Relaxed point defects in InGa5S2Se4 (Cm)

Each is one defect in a periodic cell, named by the atoms that it adds and removes. Nearby atoms may have rearranged, and its site needn't be the most stable one. Unless it was free, the lattice is the bulk crystal's, which may come from another functional.

One interstitial Se atom (Ga20In4S8Se17, charge +1, atomic moments summing to 0.6 μB), loosely relaxed in r2SCAN+rVV10:
49
Lattice="-8.2685 5.6106 -0.0348 -2.1165 3.7404 9.4956 8.2685 9.351 0.0348" pbc="T T T"
In -7.064 5.632 0.678
S 2.658 5.603 0.719
S -5.473 7.576 0.672
S 2.775 13.042 0.711
S 2.659 9.391 0.75
In 0.959 3.731 0.883
In 0.992 7.506 0.914
In 0.946 11.276 0.921
Se -1.462 13.998 2.019
Ga -4.681 7.505 2.848
Ga 3.363 9.486 2.947
Ga -4.901 11.043 2.865
Ga 3.563 13.06 2.905
Se -3.153 5.602 3.045
Se -3.107 9.385 3.031
Se 5.128 11.185 3.075
Se 4.778 7.46 3.166
Se 0.012 3.746 3.425
Se 0.019 7.505 3.424
Se 0.453 15.047 3.364
Se 0.027 11.273 3.453
Ga 1.349 5.64 4.238
Ga -6.668 7.718 4.244
Ga 1.561 13.016 4.242
Ga 1.349 9.39 4.259
Ga -3.417 5.616 5.472
Ga -3.394 9.383 5.462
Ga 4.855 11.226 5.49
Ga -3.411 13.106 5.592
Se -2.038 14.979 6.33
Se -2.087 3.747 6.359
Se -2.086 7.5 6.362
Se -2.052 11.244 6.383
Se -7.027 7.542 6.642
Se -7.058 11.258 6.64
Ga -5.461 5.637 6.74
Se 1.185 9.379 6.692
Ga 2.786 11.23 6.729
Se 1.221 13.127 6.654
Ga -5.434 9.411 6.756
Ga -5.501 13.131 6.791
Ga -3.085 7.477 8.635
Ga -3.047 14.979 8.62
Ga -3.054 11.24 8.669
Ga 5.182 13.096 8.705
S -4.515 5.61 8.892
S -4.493 9.369 8.895
S 3.748 11.198 8.852
S -4.491 13.116 8.904

One interstitial Se atom (Ga20In4S8Se17, charge -1, atomic moments summing to 0.6 μB), relaxed in r2SCAN+rVV10:
49
Lattice="-8.2685 5.6106 -0.0348 -2.1165 3.7404 9.4956 8.2685 9.351 0.0348" pbc="T T T"
S -5.205 7.769 0.688
S 2.629 5.657 0.769
S 2.561 9.449 0.799
S 3.102 12.814 0.754
In 1.036 3.638 0.902
In 0.964 7.548 0.954
In 0.909 11.568 0.953
Se 0.054 14.751 0.987
Ga -4.795 7.454 2.914
Ga 3.412 9.381 2.941
Ga -4.799 11.238 2.902
Ga 3.442 13.113 2.995
Se -3.169 5.599 3.083
Se -3.201 9.365 3.119
Se -3.228 13.122 3.094
Se 5.041 11.202 3.201
Se 0.049 3.738 3.4
Se -0.013 7.495 3.454
Se 0.014 11.292 3.473
Se -0.169 15.016 4.01
Ga 1.412 5.633 4.193
Ga -6.891 7.433 4.157
Ga 1.371 9.387 4.235
Ga 1.348 13.209 4.272
Ga -3.49 5.625 5.478
Ga -3.385 9.396 5.514
Ga -3.462 13.137 5.523
Ga 4.722 11.16 5.576
Se -2.239 3.719 6.411
Se -2.111 7.471 6.389
Se -2.097 11.283 6.418
Se -2.178 14.985 6.531
Se -7.008 7.579 6.646
Se -7.044 11.24 6.624
Se 1.091 9.334 6.68
Se 1.183 13.112 6.741
Ga -5.531 5.641 6.754
Ga 2.763 7.538 6.832
Ga -5.407 9.395 6.784
Ga 2.66 11.192 6.811
Ga 4.887 13.029 8.637
Ga -3.055 7.429 8.687
Ga -3.074 11.278 8.714
Ga -3.183 15.017 8.767
S -4.596 5.647 8.882
S -4.458 9.354 8.938
In -8.167 9.329 9.05
S 3.499 11.171 8.956
S -4.561 13.104 8.954

One interstitial S atom (Ga20In4S9Se16, charge +2), loosely relaxed in r2SCAN+rVV10:
49
Lattice="-8.2685 5.6106 -0.0348 -2.1165 3.7404 9.4956 8.2685 9.351 0.0348" pbc="T T T"
S 2.705 5.572 0.699
S -5.548 7.426 0.706
S 2.677 9.336 0.75
In 1.01 3.699 0.877
In -7.233 5.58 0.875
In 0.992 7.424 0.91
In 0.933 11.161 0.903
S 2.689 12.995 0.855
Ga -4.24 3.529 2.621
Se 5.516 10.968 2.748
Ga -4.77 11.132 2.846
Ga -4.758 7.436 2.883
Ga 3.6 9.281 2.875
Se -3.155 9.274 3.02
Se -3.14 12.982 2.982
Se -3.106 5.569 3.09
Se 0.113 3.693 3.423
Se 0.112 7.454 3.43
Se -0.064 11.082 3.417
Se 0.198 14.906 3.468
Ga 1.486 5.592 4.226
Ga 1.543 9.34 4.176
Ga -6.736 7.502 4.258
Ga 0.868 12.943 4.594
S 3.146 12.081 4.845
Ga 5.419 11.331 5.153
Ga -3.451 9.333 5.438
Ga -3.503 13.023 5.381
Ga -3.5 5.579 5.505
Se -2.132 7.467 6.333
Se -2.12 11.226 6.342
Se -2.21 14.972 6.287
Se -1.955 3.825 6.36
Se 1.161 9.347 6.614
Se -7.058 11.253 6.634
Se -7.064 7.543 6.681
Ga -5.475 13.095 6.745
Ga -5.554 5.627 6.798
Ga -5.455 9.399 6.774
Ga 2.316 11.382 7.035
Se 0.828 13.294 7.004
Ga -3.048 7.5 8.63
Ga -3.114 14.965 8.604
Ga -3.051 11.226 8.652
Ga 5.249 13.114 8.66
S 3.764 11.277 8.78
S -4.476 5.592 8.879
S -4.494 9.355 8.908
S -4.514 13.108 8.872

One interstitial S atom (Ga20In4S9Se16, charge +4), loosely relaxed in r2SCAN+rVV10:
49
Lattice="-8.2685 5.6106 -0.0348 -2.1165 3.7404 9.4956 8.2685 9.351 0.0348" pbc="T T T"
S -5.495 7.515 0.625
In -7.168 5.664 0.688
S 2.715 13.031 0.659
In 1.037 3.759 0.849
S 2.721 5.661 0.766
In 0.977 7.461 0.916
S 2.631 9.434 0.853
In 0.901 11.247 0.904
Ga -3.934 3.755 2.134
Ga 3.951 9.548 2.648
Se 5.753 11.2 2.661
Ga -4.735 7.53 2.801
Ga -4.798 11.208 2.904
Se -3.001 5.728 2.977
Se -3.159 9.383 3.031
Se -3.219 13.121 3.109
Se 0.248 14.969 3.31
Se 0.142 3.76 3.391
Se -0.278 11.206 3.402
Se 0.166 7.505 3.479
Ga -6.704 7.548 4.191
Ga 1.502 5.59 4.318
Ga 0.725 13.036 4.496
Ga 0.857 9.449 4.596
S 3.035 10.91 4.655
Ga 5.368 11.167 5.121
Ga -3.476 5.583 5.369
Ga -3.506 9.335 5.443
Ga -3.601 13.117 5.517
Se -2.074 3.741 6.217
Se -2.145 7.444 6.275
Se -2.07 14.9 6.314
Se -2.237 11.258 6.383
Se -7.082 7.466 6.597
Ga -5.491 5.627 6.67
Se -7.124 11.187 6.688
Ga -5.503 9.344 6.79
Se 1.058 13.154 6.84
Ga 2.654 7.468 6.891
Se 0.843 9.238 6.984
Ga 2.33 11.11 6.991
Ga 5.238 13.074 8.544
Ga -3.017 7.477 8.588
Ga -3.108 14.924 8.586
Ga -3.124 11.215 8.694
S 3.777 11.205 8.733
S -4.464 5.568 8.765
S -4.515 9.296 8.916
S -4.544 13.11 8.943

One interstitial S atom (Ga20In4S9Se16, charge -2), relaxed in r2SCAN+rVV10:
49
Lattice="-8.2685 5.6106 -0.0348 -2.1165 3.7404 9.4956 8.2685 9.351 0.0348" pbc="T T T"
S 2.62 5.686 0.759
S -5.257 7.811 0.753
S 2.535 9.513 0.797
S 3.062 12.851 0.809
In 0.975 7.599 0.938
S 0.008 14.517 0.878
In 1.027 3.674 0.95
In 0.822 11.754 0.974
Ga -4.778 7.48 2.926
Ga 3.422 9.406 2.909
Ga -4.786 11.246 2.888
Ga 3.457 13.099 3.018
Se -3.156 5.601 3.098
Se -3.173 9.389 3.143
Se -3.221 13.136 3.076
Se 5.076 11.196 3.214
Se -0.004 7.503 3.436
Se 0.074 3.74 3.452
Se 0.006 11.321 3.502
Se -0.111 15.03 3.928
Ga 1.436 5.656 4.188
Ga -6.839 7.42 4.194
Ga 1.377 9.406 4.204
Ga 1.371 13.226 4.295
Ga -3.474 5.589 5.489
Ga -3.423 9.39 5.535
Ga -3.425 13.161 5.509
Ga 4.73 11.146 5.578
Se -2.239 3.683 6.439
Se -2.121 7.469 6.401
Se -2.107 11.272 6.417
Se -2.14 14.99 6.541
Se 1.085 9.318 6.65
Se -7.04 11.262 6.6
Se -6.994 7.531 6.662
Ga -5.501 5.617 6.772
Ga 2.778 7.535 6.775
Ga -5.452 9.384 6.812
Ga 2.652 11.168 6.783
Se 1.194 13.102 6.759
Ga -3.046 7.429 8.71
Ga -3.079 11.27 8.713
Ga 4.882 12.949 8.68
Ga -3.193 14.984 8.77
S -4.56 5.614 8.911
S -4.467 9.349 8.946
In -8.238 9.364 8.904
S 3.453 11.121 8.935
S -4.581 13.079 8.921

One interstitial S atom (Ga20In4S9Se16, charge -4), loosely relaxed in r2SCAN+rVV10:
49
Lattice="-8.2685 5.6106 -0.0348 -2.1165 3.7404 9.4956 8.2685 9.351 0.0348" pbc="T T T"
In -7.009 5.587 0.733
S -5.346 7.533 0.712
In 1.026 3.667 0.755
S 2.713 5.546 0.846
In 0.942 7.3 0.797
S 2.524 9.305 0.759
S 2.766 12.937 0.824
In 0.881 11.245 0.903
Ga -4.71 7.466 2.877
Se -3.239 5.506 3.039
Se -3.143 9.347 3.038
Ga 3.305 9.297 2.969
Ga -4.796 11.173 2.978
Ga 3.464 12.981 2.993
Se 5.002 11.08 3.1
Se -3.3 13.111 3.179
Se 0.151 3.67 3.295
Se 0 7.345 3.298
Se 0.147 14.925 3.328
Se -0.032 11.214 3.402
Ga -6.766 7.445 4.121
Ga 1.415 5.566 4.265
Ga 1.258 9.266 4.252
Ga 1.412 13.027 4.259
Ga -3.472 9.315 5.438
Ga -3.454 5.49 5.502
Ga 4.926 11.242 5.542
Ga -3.58 13.181 5.688
Se -1.797 3.721 5.933
Se -2.158 7.424 6.21
Se -2.168 11.232 6.28
Se -2.028 14.999 6.43
Se -7.055 7.441 6.519
Se 0.719 9.16 6.503
Se -7.002 11.192 6.655
Se 1.185 13.017 6.699
Ga -5.463 9.296 6.776
Ga -5.474 5.548 6.914
Ga 2.725 7.743 7.148
Ga 3.063 11.477 7.072
Ga -2.277 4.494 8.254
Ga -2.994 6.882 8.532
S 3.011 9.713 8.501
Ga -3.079 10.91 8.573
Ga -3.041 15.62 8.677
S -4.386 9.051 8.795
S 4.427 12.261 8.86
S -5.036 5.906 9.072
S -4.4 12.598 9.058

One interstitial S atom (Ga20In4S9Se16, charge +1, atomic moments summing to 0.6 μB), relaxed in r2SCAN+rVV10:
49
Lattice="-8.2685 5.6106 -0.0348 -2.1165 3.7404 9.4956 8.2685 9.351 0.0348" pbc="T T T"
S 2.697 5.574 0.713
S -5.546 7.43 0.706
S 2.705 13.01 0.706
S 2.684 9.325 0.774
In 1.006 3.692 0.878
In -7.219 5.561 0.862
In 0.991 7.434 0.916
In 0.971 11.178 0.873
Ga 3.916 12.867 2.646
Se 5.514 10.982 2.688
Ga -4.737 7.42 2.88
Ga 3.619 9.323 2.894
Ga -4.775 11.14 2.862
Se -3.158 9.284 3.02
Se -3.151 12.988 3.008
Se -3.105 5.564 3.062
Se 0.105 3.685 3.42
Se 0.127 7.466 3.44
Se -0.034 11.097 3.388
Se 0.24 14.871 3.464
Ga 1.473 5.585 4.23
Ga -6.73 7.484 4.237
Ga 1.548 9.365 4.198
Ga 0.922 12.921 4.638
S 3.15 12.138 4.848
Ga 5.378 11.347 5.097
Ga -3.441 9.334 5.438
Ga -3.502 13.039 5.402
Ga -3.527 5.538 5.476
Se -2.154 7.446 6.322
Se -2.114 11.229 6.345
Se -2.249 15.005 6.289
Se -1.979 3.813 6.383
Se 1.162 9.354 6.636
Se -7.058 11.247 6.639
Se -7.057 7.537 6.656
Ga -5.492 13.109 6.749
Ga -5.578 5.586 6.793
Ga -5.457 9.391 6.76
Ga 2.411 11.401 7.056
Se 0.809 13.285 7.053
Ga -3.053 7.487 8.62
Ga -3.054 11.229 8.648
Ga -3.111 14.977 8.622
Ga 5.236 13.095 8.685
S -4.48 5.59 8.866
S -4.493 9.352 8.896
S 3.773 11.262 8.926
S -4.512 13.104 8.875

One interstitial S atom (Ga20In4S9Se16, charge +3, atomic moments summing to 0.6 μB), loosely relaxed in r2SCAN+rVV10:
49
Lattice="-8.2685 5.6106 -0.0348 -2.1165 3.7404 9.4956 8.2685 9.351 0.0348" pbc="T T T"
S -5.504 7.511 0.639
In -7.18 5.653 0.719
S 2.708 13.028 0.67
S 2.71 5.669 0.786
S 2.607 9.43 0.812
In 1.032 3.764 0.858
In 0.962 7.474 0.925
In 0.886 11.243 0.905
Ga -3.918 3.716 2.122
Ga 3.913 9.605 2.647
Se 5.802 11.207 2.605
Ga -4.728 7.526 2.81
Ga -4.779 11.247 2.914
Se -3.013 5.706 2.98
Se -3.161 9.389 3.033
Se -3.221 13.162 3.1
Se 0.266 14.951 3.338
Se 0.166 3.766 3.409
Se -0.297 11.212 3.37
Se 0.131 7.497 3.472
Ga -6.698 7.539 4.199
Ga 1.506 5.62 4.311
Ga 0.769 12.983 4.488
Ga 0.907 9.454 4.588
S 3.047 10.846 4.632
Ga 5.363 11.186 5.084
Ga -3.478 5.56 5.377
Ga -3.506 9.344 5.443
Ga -3.614 13.153 5.505
Se -2.063 3.741 6.246
Se -2.161 7.44 6.268
Se -2.083 14.918 6.323
Se -2.249 11.274 6.368
Se -7.082 7.459 6.603
Ga -5.503 5.603 6.668
Se -7.12 11.195 6.684
Ga -5.509 9.344 6.781
Se 1.065 13.135 6.839
Ga 2.637 7.501 6.888
Se 0.816 9.231 7.008
Ga 2.382 11.07 6.988
Ga -3.023 7.471 8.581
Ga 5.238 13.061 8.565
Ga -3.105 14.935 8.587
Ga -3.124 11.221 8.682
S -4.464 5.563 8.754
S 3.784 11.212 8.804
S -4.516 9.295 8.903
S -4.546 13.114 8.934

One interstitial S atom (Ga20In4S9Se16, charge -1, atomic moments summing to 0.6 μB), loosely relaxed in r2SCAN+rVV10:
49
Lattice="-8.2685 5.6106 -0.0348 -2.1165 3.7404 9.4956 8.2685 9.351 0.0348" pbc="T T T"
S -5.255 7.749 0.725
S 2.623 5.66 0.775
S 2.559 9.468 0.795
S 3.111 12.821 0.773
S 0.099 14.562 0.792
In 1.022 3.664 0.928
In 0.89 11.615 0.945
In 0.966 7.567 0.95
Ga 3.42 9.403 2.93
Ga -4.797 11.249 2.907
Ga -4.797 7.462 2.954
Ga 3.437 13.12 3.021
Se -3.171 5.606 3.11
Se -3.199 9.372 3.121
Se -3.228 13.134 3.085
Se 5.051 11.221 3.204
Se 0.051 3.75 3.427
Se -0.005 7.504 3.452
Se 0.011 11.309 3.468
Se -0.167 15.039 3.888
Ga 1.416 5.645 4.202
Ga -6.902 7.429 4.177
Ga 1.376 9.406 4.219
Ga 1.326 13.243 4.261
Ga -3.484 5.625 5.506
Ga -3.386 9.395 5.518
Ga -3.461 13.137 5.513
Ga 4.73 11.158 5.577
Se -2.233 3.715 6.439
Se -2.106 7.476 6.403
Se -2.097 11.283 6.414
Se -2.17 14.981 6.516
Se -7.041 11.242 6.631
Se -7.007 7.565 6.673
Se 1.088 9.339 6.665
Se 1.177 13.117 6.735
Ga -5.521 5.628 6.789
Ga 2.762 7.542 6.823
Ga -5.412 9.39 6.784
Ga 2.656 11.196 6.796
Ga -3.056 7.431 8.699
Ga -3.075 11.274 8.71
Ga 4.884 12.992 8.652
Ga -3.183 15.007 8.759
S -4.57 5.621 8.922
S -4.464 9.351 8.94
S -4.565 13.097 8.945
S 3.481 11.158 8.95
In -8.148 9.315 9.074

In in place of one Ga atom (Ga19In5S8Se16, charge -2), loosely relaxed in r2SCAN+rVV10:
48
Lattice="-8.2685 5.6106 -0.0348 -2.1165 3.7404 9.4956 8.2685 9.351 0.0348" pbc="T T T"
S -5.593 7.551 0.695
S 2.911 9.455 0.728
S 2.751 13.169 0.712
In -7.259 5.661 0.819
In 1.098 11.229 0.766
In 0.95 3.854 0.891
S 2.625 5.732 0.896
In 0.817 7.868 1.076
Ga -4.786 7.483 2.858
Ga 3.57 9.377 2.906
Ga -4.731 11.23 2.931
Ga 3.524 13.101 2.902
Se -3.174 9.296 3.02
Se -3.134 13.114 3.047
Se -3.165 5.619 3.061
Se 5.157 11.263 3.113
Se 0.161 11.183 3.292
Se 0.071 14.956 3.376
Se 0.106 3.783 3.475
Se 0.086 7.47 3.692
Ga -6.817 7.482 4.16
Ga 1.535 9.345 4.247
Ga 1.457 13.071 4.152
Ga 1.539 5.626 4.349
Ga -3.464 9.311 5.43
Ga -3.45 5.584 5.484
Ga 4.863 11.212 5.521
Ga -3.479 13.058 5.471
Se -2.013 11.184 5.982
Se -2.089 14.939 6.333
Se -2.081 3.736 6.385
Se -2.158 7.416 6.458
Se -7.073 7.441 6.586
Se 1.169 13.041 6.594
Ga -5.515 5.546 6.729
Se 1.256 9.373 6.68
Ga -5.439 9.29 6.835
Se -6.991 11.194 6.757
Ga 2.822 11.215 6.801
Ga -5.41 13.086 6.922
In -2.123 10.091 8.423
Ga -3.06 14.892 8.639
Ga -3.19 7.276 8.743
Ga 5.187 13.038 8.694
S -4.64 5.419 8.901
S 3.793 11.186 8.928
S -4.636 9.088 8.958
S -4.465 13.156 8.963

In in place of one Ga atom (Ga19In5S8Se16, charge -1, atomic moments summing to 0.6 μB), relaxed in r2SCAN+rVV10:
48
Lattice="-8.2685 5.6106 -0.0348 -2.1165 3.7404 9.4956 8.2685 9.351 0.0348" pbc="T T T"
S -5.502 7.468 0.706
S 2.95 9.377 0.728
S 2.691 13.054 0.74
In -7.242 5.613 0.839
S 2.705 5.581 0.773
In 0.999 3.698 0.89
In 1.058 11.098 0.854
In 1.15 7.578 0.99
Ga -4.75 7.43 2.892
Ga 3.59 9.336 2.933
Ga -4.739 11.153 2.907
Ga 3.514 13.048 2.916
Se -3.14 13.028 3.043
Se -3.148 5.561 3.053
Se -3.14 9.28 3.069
Se 5.166 11.215 3.106
Se 0.097 3.722 3.431
Se 0.108 11.174 3.377
Se 0.074 14.918 3.393
Se 0.139 7.447 3.488
Ga -6.812 7.436 4.162
Ga 1.519 9.343 4.211
Ga 1.458 13.057 4.197
Ga 1.499 5.574 4.262
Ga -3.393 5.586 5.476
Ga -3.418 9.317 5.492
Ga 4.874 11.204 5.519
Ga -3.402 13.059 5.463
Se -2.043 11.197 6.258
Se -2.053 3.726 6.366
Se -2.074 7.455 6.402
Se -2.069 14.935 6.364
Se -7.07 7.433 6.592
Se 1.232 9.361 6.641
Se 1.23 13.091 6.646
Ga -5.444 5.593 6.746
Se -7.009 11.215 6.665
Ga -5.474 9.29 6.772
Ga 2.821 11.221 6.789
Ga -5.44 13.108 6.764
Ga -3.097 7.43 8.682
Ga 5.217 13.063 8.687
Ga -3.051 14.986 8.666
In -3.073 11.128 8.757
S -4.498 5.549 8.894
S -4.696 9.117 8.941
S 3.756 11.231 8.925
S -4.56 13.206 8.916

In in place of one Se atom (Ga20In5S8Se15, charge +1), relaxed in r2SCAN+rVV10:
48
Lattice="-8.2685 5.6106 -0.0348 -2.1165 3.7404 9.4956 8.2685 9.351 0.0348" pbc="T T T"
S 2.683 5.585 0.717
S 2.688 9.333 0.746
S -5.671 7.506 0.81
S 2.646 13.099 0.754
In 0.971 11.186 0.894
In -7.349 5.583 0.951
In 0.986 7.462 0.984
In 0.888 3.814 1.069
Ga -4.608 11.204 2.78
Se -3.029 9.294 2.933
Ga 3.553 9.342 2.905
Se -3.047 13.109 2.941
Ga 3.484 13.069 2.928
Ga -4.69 7.463 2.955
Se -3.139 5.562 3.058
Se 5.131 11.234 3.072
Se 0.082 11.193 3.429
Se 0.079 14.992 3.507
Se 0.251 7.346 3.579
Se 0.239 3.856 3.661
Ga -6.752 7.483 4.236
Ga 1.507 9.347 4.211
Ga 1.452 13.079 4.248
Ga 1.873 5.613 4.462
Ga -3.282 9.417 5.343
Ga -3.234 13.086 5.36
Ga -3.476 5.58 5.473
Ga 4.809 11.174 5.476
Se -2.149 3.714 6.413
Se -2.173 7.48 6.408
Se -1.956 11.225 6.357
Se -2.055 14.993 6.361
Ga -5.382 9.503 6.545
Ga -5.372 12.969 6.503
Se 1.261 9.239 6.648
Se -6.985 7.627 6.668
Se 1.202 13.09 6.693
Ga -5.49 5.632 6.801
Ga 2.792 11.195 6.811
In 0.103 5.771 7.412
Ga -3.025 11.229 8.636
Ga -3.095 14.919 8.625
Ga -3.166 7.531 8.729
S -4.54 13.013 8.725
Ga 5.151 13.081 8.746
S -4.559 9.451 8.76
S -4.552 5.616 8.939
S 3.737 11.181 8.938

In in place of one Se atom (Ga20In5S8Se15, charge +3), loosely relaxed in r2SCAN+rVV10:
48
Lattice="-8.2685 5.6106 -0.0348 -2.1165 3.7404 9.4956 8.2685 9.351 0.0348" pbc="T T T"
In -7.136 5.614 0.523
S 2.707 5.603 0.737
S -5.527 7.494 0.709
S 2.695 9.34 0.726
S 2.764 13.078 0.707
In 0.99 3.749 0.912
In 0.985 7.461 0.878
In 1.031 11.215 0.881
Ga -4.644 7.409 2.832
Ga 3.642 13.15 2.827
Ga 3.452 9.348 2.91
Ga -4.799 11.132 2.874
Se -3.135 9.331 3.037
Se -3.043 5.586 3.075
Se 5.123 11.164 3.076
Se -3.19 13.104 3.075
Se 0.022 7.475 3.409
Se 0.116 11.315 3.428
Se 0.11 3.66 3.472
In -0.715 14.659 3.62
Ga 1.424 9.298 4.248
Ga 1.437 5.662 4.258
Ga -6.507 7.772 4.364
Ga 1.816 12.764 4.386
Ga -3.4 5.622 5.514
Ga -3.433 9.33 5.463
Ga 4.785 11.237 5.499
Ga -3.542 13.04 5.503
Se -2.133 11.225 6.346
Se -2.132 14.948 6.286
Se -2.1 3.711 6.404
Se -2.084 7.491 6.394
Se -7.081 7.463 6.679
Se 1.133 9.369 6.678
Se -7.105 11.221 6.654
Se 1.176 13.138 6.68
Ga -5.455 5.626 6.781
Ga 2.714 7.494 6.841
Ga -5.481 9.385 6.78
Ga 2.731 11.187 6.809
Ga -3.074 11.219 8.645
Ga 5.077 13.093 8.648
Ga -3.068 7.494 8.671
Ga -3.087 14.943 8.705
S -4.525 5.614 8.939
S -4.522 9.346 8.898
S 3.732 11.209 8.925
S -4.521 13.098 8.908

In in place of one Se atom (Ga20In5S8Se15, charge -1), relaxed in r2SCAN+rVV10:
48
Lattice="-8.2685 5.6106 -0.0348 -2.1165 3.7404 9.4956 8.2685 9.351 0.0348" pbc="T T T"
S 2.702 5.601 0.745
S -5.53 7.469 0.725
S 2.758 13.081 0.745
In 0.999 3.743 0.803
S 2.655 9.275 0.803
In -7.229 5.587 0.857
In 1.043 11.212 0.941
In 0.936 7.398 1.055
Ga -4.682 7.48 2.923
Ga -4.8 11.139 2.914
Ga 3.542 13.062 2.929
Se -3.111 5.572 3.017
Se -3.079 9.33 2.992
Ga 3.51 9.276 2.971
Se 5.105 11.158 3.061
Se -3.191 13.016 3.108
Se 0.046 3.63 3.294
Se 0.109 14.888 3.403
Se 0.125 11.145 3.469
Se 0.197 7.31 3.656
Ga -6.802 7.452 4.128
Ga 1.498 13.041 4.238
Ga 1.523 9.28 4.341
Ga 1.526 5.285 4.447
Ga -3.407 5.616 5.429
Ga -3.385 9.464 5.421
Ga 4.841 11.201 5.484
Ga -3.543 13.095 5.57
Se -2.071 3.736 6.317
Se -2.14 7.542 6.312
Se -2.018 11.283 6.424
Se -2.072 14.989 6.358
Ga -5.56 9.712 6.45
Se -6.977 7.583 6.566
Ga -5.438 5.681 6.721
Se 1.275 9.385 6.749
Se 1.258 13.149 6.677
Ga 2.83 11.243 6.808
Ga -5.542 12.842 6.999
In 0.314 5.903 7.257
Ga -3.124 7.61 8.597
S -4.595 9.467 8.713
Ga -3.036 11.232 8.685
Ga 5.262 13.147 8.656
Ga -2.966 15.04 8.651
S -4.462 5.662 8.857
S 3.837 11.283 8.933
S -4.339 13.177 9.003

In in place of one Se atom (Ga20In5S8Se15, charge -3), relaxed in r2SCAN+rVV10:
48
Lattice="-8.2685 5.6106 -0.0348 -2.1165 3.7404 9.4956 8.2685 9.351 0.0348" pbc="T T T"
S 2.74 9.356 0.715
S 2.841 13.094 0.734
In 1.152 3.675 0.836
In -7.11 5.634 0.81
S 2.727 5.629 0.776
In 1.079 11.257 0.848
S -5.369 7.449 0.864
In 1.01 7.475 0.854
Ga 3.486 9.308 2.929
Ga 3.597 13.086 2.935
Ga -4.985 11.229 3.05
Se 5.128 11.161 3.036
Se -3.052 5.58 3.072
Ga -4.662 7.478 3.062
Se -3.228 9.421 3.125
Se -3.24 13.061 3.093
Se 0.167 3.678 3.329
Se 0.056 7.547 3.322
Se 0.114 11.274 3.356
Se 0.152 14.949 3.352
Ga -6.771 7.484 4.241
Ga 1.432 9.359 4.206
Ga 1.519 13.103 4.184
Ga 1.305 5.67 4.64
Ga -3.328 5.601 5.475
Ga 4.878 11.17 5.457
Ga -3.716 9.37 5.572
Ga -3.68 13.074 5.553
Se -2.012 3.668 6.301
Se -2.095 7.544 6.3
Se -2.184 11.235 6.319
Se -2.1 14.912 6.317
Se -7.024 7.376 6.649
Se 1.192 9.475 6.618
Se 1.312 13.113 6.633
Ga -5.375 5.628 6.733
Ga 2.846 11.204 6.726
Ga -5.783 9.684 6.937
Ga -5.772 12.826 6.881
In 0.338 5.677 7.273
Ga -2.912 7.489 8.62
Ga -3.026 11.22 8.611
Ga 5.352 13.073 8.639
Ga -2.986 14.943 8.612
S -4.342 5.584 8.862
S -4.366 9.293 8.942
S 3.874 11.232 8.87
S -4.392 13.122 8.932

In in place of one Se atom (Ga20In5S8Se15, charge +2, atomic moments summing to 0.6 μB), relaxed in r2SCAN+rVV10:
48
Lattice="-8.2685 5.6106 -0.0348 -2.1165 3.7404 9.4956 8.2685 9.351 0.0348" pbc="T T T"
S 2.685 5.581 0.736
S -5.708 7.518 0.67
S 2.657 13.104 0.745
S 2.696 9.328 0.765
In -7.355 5.567 0.937
In 0.996 11.193 0.921
In 0.876 3.822 1.037
In 0.994 7.467 1.009
Ga -4.587 11.178 2.779
Ga -4.729 7.453 2.864
Se -3.033 9.268 2.95
Ga 3.547 9.354 2.928
Ga 3.484 13.075 2.925
Se -3.151 5.582 3.033
Se -3.07 13.091 2.977
Se 5.134 11.236 3.077
Se 0.076 11.188 3.443
Se 0.049 14.971 3.486
Se 0.165 3.836 3.609
Se 0.23 7.36 3.603
Ga -6.797 7.478 4.163
Ga 1.504 9.356 4.234
Ga 1.449 13.084 4.242
Ga 1.802 5.572 4.386
Ga -3.212 9.381 5.365
Ga -3.188 13.056 5.379
Ga -3.473 5.614 5.454
Ga 4.816 11.176 5.476
Se -2.16 3.757 6.428
Se -1.957 11.21 6.396
Se -2.069 14.988 6.384
Se -2.104 7.436 6.46
Ga -5.335 9.374 6.54
Se -7.01 7.601 6.613
Ga -5.281 13.188 6.609
Se 1.257 9.301 6.687
Se 1.194 13.117 6.691
Ga -5.486 5.634 6.789
Ga 2.803 11.257 6.831
In 0.212 5.576 7.208
Ga -3.035 11.227 8.683
Ga -3.079 14.955 8.684
Ga -3.186 7.527 8.75
S -4.58 9.448 8.765
S -4.523 13.047 8.817
Ga 5.128 13.104 8.772
S -4.584 5.63 8.94
S 3.726 11.201 8.961

In in place of one Se atom (Ga20In5S8Se15, charge -2, atomic moments summing to 0.6 μB), relaxed in r2SCAN+rVV10:
48
Lattice="-8.2685 5.6106 -0.0348 -2.1165 3.7404 9.4956 8.2685 9.351 0.0348" pbc="T T T"
S 2.784 13.087 0.748
In 1.122 3.694 0.781
S 2.745 5.611 0.759
S -5.433 7.43 0.787
S 2.724 9.335 0.754
In -7.183 5.612 0.859
In 1.019 7.443 0.913
In 1.058 11.229 0.902
Ga 3.561 13.065 2.938
Ga -4.686 7.476 2.991
Ga 3.482 9.301 2.961
Se -3.183 9.387 3.047
Ga -4.943 11.185 3.009
Se -3.096 5.568 3.057
Se 5.115 11.158 3.068
Se -3.242 13.037 3.107
Se 0.093 3.641 3.262
Se 0.076 7.475 3.394
Se 0.117 11.22 3.42
Se 0.134 14.928 3.405
Ga -6.788 7.497 4.199
Ga 1.508 13.076 4.227
Ga 1.449 9.307 4.264
Ga 1.312 5.499 4.521
Ga -3.393 5.601 5.459
Ga -3.547 9.423 5.476
Ga 4.846 11.188 5.485
Ga -3.586 13.06 5.557
Se -2.049 3.702 6.322
Se -2.127 7.537 6.285
Se -2.1 14.945 6.341
Se -2.07 11.252 6.357
Se -6.988 7.543 6.628
Ga -5.425 5.678 6.745
Se 1.253 9.387 6.686
Ga -5.61 9.789 6.744
Se 1.272 13.138 6.67
Ga 2.825 11.22 6.784
Ga -5.596 12.783 6.963
In 0.32 5.804 7.145
Ga -2.986 7.524 8.606
Ga -2.988 11.21 8.641
Ga -2.98 14.982 8.639
Ga 5.298 13.099 8.661
S -4.4 5.621 8.868
S -4.423 9.352 8.87
S 3.847 11.244 8.918
S -4.35 13.123 8.983
